Relaxed point defects in Y2AlTe (R-3m)

Each is one defect in a periodic cell, named by the atoms that it adds and removes. Nearby atoms may have rearranged, and its site needn't be the most stable one. Unless it was free, the lattice is the bulk crystal's, which may come from another functional.

One Al vacancy (Al11Te12Y24), relaxed in r2SCAN:
47
Lattice="-8.1911 2.3646 -7.7851 -2.0478 -8.2759 -7.7851 8.1911 4.7291 31.1403" pbc="T T T"
Y -6.16 -5.908 -9.67
Y -8.197 -2.381 -9.67
Al -4.139 -4.654 -7.785
Al -6.1 -1.257 -7.785
Y -6.156 -3.554 -5.851
Te -2.036 -5.929 -3.98
Te -6.153 1.202 -3.98
Te -4.082 -2.357 -3.857
Y -4.102 -4.778 -1.915
Y -6.189 -1.164 -1.915
Y -2.091 -1.208 -1.724
Al -2.094 -3.661 0.014
Al -4.218 0.017 0.014
Y 0.01 -2.391 1.737
Y -2.065 1.204 1.737
Y -4.103 -2.369 1.884
Te -2.007 -1.159 3.777
Te -0.011 -4.707 3.864
Te -4.082 2.344 3.864
Y -2.031 -3.49 5.835
Y -4.038 -0.014 5.835
Y 0.016 0.009 5.813
Al -4.059 -2.343 7.771
Al -0.048 -2.281 7.785
Al -1.999 1.099 7.785
Al 2.011 1.161 7.799
Y 1.99 -1.168 9.736
Y -0.017 2.308 9.736
Y -2.064 -1.192 9.757
Te 2.034 -3.526 11.706
Te -2.037 3.525 11.706
Te -0.041 -0.023 11.793
Y 2.055 1.187 13.686
Y 0.018 -2.386 13.833
Y -2.058 1.208 13.833
Al 2.17 -1.2 15.556
Al 4.096 2.365 15.57
Al 0.046 2.479 15.556
Y 0.044 0.025 17.294
Y 4.141 -0.018 17.485
Y 2.054 3.595 17.485
Te 2.034 1.174 19.427
Te 4.105 -2.384 19.551
Te -0.012 4.747 19.551
Y 4.108 2.372 21.421
Y 6.149 1.198 25.24
Y 4.112 4.726 25.24
